Relaxed point defects in Ca6Si2O (P21/c)

Each is one defect in a periodic cell, named by the atoms that it adds and removes. Nearby atoms may have rearranged, and its site needn't be the most stable one. Unless it was free, the lattice is the bulk crystal's, which may come from another functional.

One interstitial O atom (Ca36O7Si12, charge -2), loosely relaxed in r2SCAN:
55
Lattice="6.7694 6.8818 -0.0024 6.7825 0 9.6078 6.7563 -6.8818 -9.6127" pbc="T T T"
O 12.517 -1.832 -8.38
Ca 12.822 0.141 -7.414
Ca 11.092 -2.985 -7.257
Si 6.688 -3.636 -7.217
Ca 8.837 -5.354 -5.33
Ca 8.28 -2.036 -5.254
Ca 8.719 1.512 -4.973
O 10.197 -3.388 -4.843
O 10.133 3.423 -4.768
Ca 12.164 -4.851 -4.533
Ca 12.059 2.042 -4.506
Ca 11.473 -1.45 -4.329
Ca 9.67 -3.559 -2.53
Si 13.496 -3.048 -2.479
Si 16.896 0.354 -2.546
Si 6.692 -3.216 -2.42
Ca 13.976 -0.019 -2.388
Ca 9.734 3.395 -2.37
Ca 7.108 -0.128 -2.34
Si 10.151 0.283 -2.318
Ca 18.348 -1.253 -0.568
Ca 12.256 -4.786 -0.487
Ca 4.769 -1.395 -0.254
Ca 11.633 -1.401 -0.282
Ca 12.168 1.957 -0.314
O 13.606 -6.587 -0.186
Ca 5.47 2.014 -0.224
O 6.758 -0.068 0.002
O 13.55 0.029 -0.017
Ca 8.132 -1.994 0.254
Ca 15.465 1.418 0.279
Ca 14.93 -1.947 0.372
Ca 8.705 1.321 0.389
Ca 1.974 1.408 0.446
Ca 7.833 4.812 0.561
Ca 10.494 -3.44 2.433
Si 3.339 -0.39 2.389
Si 10.183 -0.381 2.38
Ca 6.386 -0.096 2.385
Ca 13.171 0.134 2.362
Si 13.553 3.24 2.397
Si 16.62 -0.12 2.481
Ca 10.509 3.456 2.463
Si 7.16 2.694 2.635
Ca 8.245 -2.089 4.496
Ca 8.913 1.349 4.507
Ca 8.214 4.818 4.452
O 10.2 3.419 4.846
Ca 11.569 -1.522 5.052
Ca 11.521 5.392 5.133
Ca 12.096 2.051 5.163
Si 10.358 0.284 7.196
Ca 9.708 3.32 7.158
Si 13.532 3.682 7.196
Ca 7.398 -0.118 7.267

One interstitial O atom (Ca36O7Si12), relaxed in r2SCAN:
55
Lattice="6.7694 6.8818 -0.0024 6.7825 0 9.6078 6.7563 -6.8818 -9.6127" pbc="T T T"
Ca 13.129 0.079 -7.275
Si 6.824 -3.675 -7.231
Ca 10.51 -3.375 -7.232
Si 10.107 -0.275 -7.232
Ca 8.783 1.471 -5.155
Ca 8.775 -5.403 -5.138
Ca 8.221 -2.039 -5.121
O 10.133 -3.456 -4.807
O 10.146 3.439 -4.809
Ca 12.061 -4.839 -4.504
Ca 11.515 -1.501 -4.527
Ca 12.072 2.03 -4.474
Ca 9.709 3.338 -2.453
Ca 9.707 -3.542 -2.445
Si 6.712 -3.183 -2.413
Si 13.538 -3.243 -2.411
Ca 13.96 -0.105 -2.361
Si 10.2 0.243 -2.403
Si 16.961 0.208 -2.362
Ca 7.185 -0.043 -2.349
Ca 12.142 -4.971 -0.324
Ca 18.375 -1.511 -0.288
Ca 4.859 -1.402 -0.343
Ca 11.651 -1.439 -0.345
Ca 12.153 1.944 -0.329
Ca 5.294 1.982 -0.282
O 6.761 0.007 0.005
O 13.546 -0.014 -0.016
O 3.384 3.437 -0.003
O 6.766 6.879 -0.003
Ca 8.154 -1.95 0.32
Ca 15.012 -1.987 0.273
Ca 8.656 1.433 0.337
Ca 15.446 1.398 0.335
Ca 1.936 1.509 0.28
Ca 8.164 4.968 0.316
Ca 13.122 0.038 2.339
Ca 10.596 -3.343 2.445
Si 3.346 -0.215 2.355
Si 10.107 -0.247 2.395
Ca 6.346 0.1 2.351
Si 6.771 3.236 2.403
Si 13.594 3.18 2.407
Ca 10.6 3.537 2.434
Ca 8.235 -2.034 4.467
Ca 8.793 1.497 4.518
Ca 8.246 4.834 4.495
O 10.175 3.451 4.795
Ca 11.525 -1.477 5.145
Ca 12.086 2.033 5.112
Ca 11.533 5.398 5.13
Si 10.201 0.268 7.222
Ca 9.798 3.369 7.221
Si 13.481 3.669 7.222
Ca 7.18 -0.083 7.267

One interstitial O atom (Ca36O7Si12, charge -1, atomic moments summing to 0.3 μB), relaxed in r2SCAN:
55
Lattice="6.7694 6.8818 -0.0024 6.7825 0 9.6078 6.7563 -6.8818 -9.6127" pbc="T T T"
Si 6.853 -3.703 -7.213
Ca 10.789 -3.357 -7.222
Si 10.149 -0.275 -7.242
Ca 13.233 -0.002 -7.237
Ca 8.302 -2.077 -5.207
Ca 8.773 1.483 -5.158
Ca 8.811 -5.406 -5.08
O 10.195 -3.437 -4.77
Ca 11.508 -1.468 -4.46
Ca 12.084 2.026 -4.484
Ca 12.075 -4.822 -4.335
Ca 9.682 3.325 -2.469
Ca 9.718 -3.5 -2.385
Si 6.721 -3.237 -2.376
Ca 7.293 -0.228 -2.37
Si 10.218 0.277 -2.386
Si 16.94 0.319 -2.365
Si 13.473 -3.137 -2.35
Ca 13.939 -0.022 -2.333
Ca 5.56 2.019 -0.615
Ca 4.833 -1.412 -0.405
Ca 18.409 -1.303 -0.414
Ca 11.593 -1.399 -0.308
Ca 12.145 1.943 -0.256
Ca 12.298 -4.905 -0.232
O 6.747 -0.005 -0.039
O 13.551 -0.015 0.014
O 6.789 6.856 0
Ca 14.909 -1.939 0.287
Ca 15.474 1.423 0.342
Ca 8.14 4.883 0.337
Ca 8.679 1.333 0.426
Ca 8.048 -1.941 0.522
Ca 2.237 1.301 0.518
O 4.256 1.846 1.027
Ca 5.706 0.481 2.158
Si 10.214 -0.306 2.394
Ca 13.161 0.028 2.366
Ca 10.638 -3.364 2.455
Si 13.57 3.068 2.451
Si 6.986 3.211 2.469
Ca 10.517 3.495 2.5
Si 9.764 6.298 2.655
Ca 8.179 -1.992 4.39
Ca 8.732 1.436 4.352
Ca 8.2 4.791 4.609
O 10.168 -3.45 4.788
O 10.14 3.345 4.867
Ca 11.544 -1.508 5.124
Ca 12.085 2.003 5.124
Ca 11.479 5.422 5.115
Ca 9.674 3.28 7.115
Si 13.519 3.848 7.056
Si 10.248 0.263 7.169
Ca 7.3 -0.034 7.289
